Relaxed crystal structures

W3P (I-42m), relaxed in PBE:
{"group": "I-42m", "cell": {"a": 9.872, "c": 4.856}, "sites": [["W", "8g", 0.3542, 0, 0.5], ["W", "8i", 0.0939, 0.0939, 0.2681], ["W", "8i", 0.3001, 0.3001, 0.2733], ["P", "8f", 0.292, 0, 0]]}

W5P4 (I4/m), relaxed in PBE:
{"group": "I4/m", "cell": {"a": 9.429, "c": 3.215}, "sites": [["W", "2a", 0, 0, 0], ["W", "8h", 0.2929, 0.3789, 0], ["P", "8h", 0.0566, 0.2827, 0]]}

W2P (P4/nmm), relaxed in PBE:
{"group": "P4/nmm", "origin": 2, "cell": {"a": 3.188, "c": 8.776}, "sites": [["W", "2c", 0.25, 0.25, 0.0824], ["W", "2c", 0.25, 0.25, 0.7115], ["P", "2c", 0.25, 0.25, 0.4093]]}

W2P (P4/nmm), no spin, relaxed in PBE:
{"group": "P4/nmm", "origin": 2, "cell": {"a": 3.188, "c": 8.776}, "sites": [["W", "2c", 0.25, 0.25, 0.0824], ["W", "2c", 0.25, 0.25, 0.7115], ["P", "2c", 0.25, 0.25, 0.4092]]}

W12P7 (P-6), relaxed in PBE:
{"group": "P-6", "cell": {"a": 10.055, "c": 3.173}, "sites": [["W", "3j", 0.5164, 0.3904, 0], ["W", "3j", 0.2585, 0.0302, 0], ["W", "3k", 0.5068, 0.6578, 0.5], ["W", "3k", 0.205, 0.2357, 0.5], ["P", "1a", 0, 0, 0], ["P", "3j", 0.3133, 0.4615, 0], ["P", "3k", 0.7231, 0.5408, 0.5]]}

W9P (P4/nmm), relaxed in PBE:
{"group": "P4/nmm", "origin": 2, "cell": {"a": 3.186, "c": 31.032}, "sites": [["W", "2c", 0.25, 0.25, 0.0257], ["W", "2c", 0.25, 0.25, 0.923], ["W", "2c", 0.25, 0.25, 0.1283], ["W", "2c", 0.25, 0.25, 0.8204], ["W", "2c", 0.25, 0.25, 0.2309], ["W", "2c", 0.25, 0.25, 0.718], ["W", "2c", 0.25, 0.25, 0.3334], ["W", "2c", 0.25, 0.25, 0.6175], ["W", "2c", 0.25, 0.25, 0.4401], ["P", "2c", 0.25, 0.25, 0.5258]]}

W9P (Pmm2), relaxed in PBE:
{"group": "Pmm2", "cell": {"a": 3.184, "b": 3.195, "c": 31.18}, "sites": [["W", "1a", 0, 0, 0], ["W", "1c", 0.5, 0, 0.0911], ["W", "1a", 0, 0, 0.1824], ["W", "1d", 0.5, 0.5, 0.233], ["W", "1a", 0, 0, 0.2839], ["W", "1d", 0.5, 0.5, 0.3344], ["W", "1a", 0, 0, 0.3856], ["W", "1d", 0.5, 0.5, 0.4366], ["W", "1a", 0, 0, 0.4874], ["W", "1d", 0.5, 0.5, 0.5386], ["W", "1a", 0, 0, 0.5894], ["W", "1d", 0.5, 0.5, 0.6405], ["W", "1a", 0, 0, 0.6914], ["W", "1d", 0.5, 0.5, 0.7424], ["W", "1a", 0, 0, 0.7934], ["W", "1d", 0.5, 0.5, 0.8443], ["W", "1a", 0, 0, 0.8954], ["W", "1d", 0.5, 0.5, 0.9442], ["P", "1d", 0.5, 0.5, 0.0316], ["P", "1b", 0, 0.5, 0.1236]]}
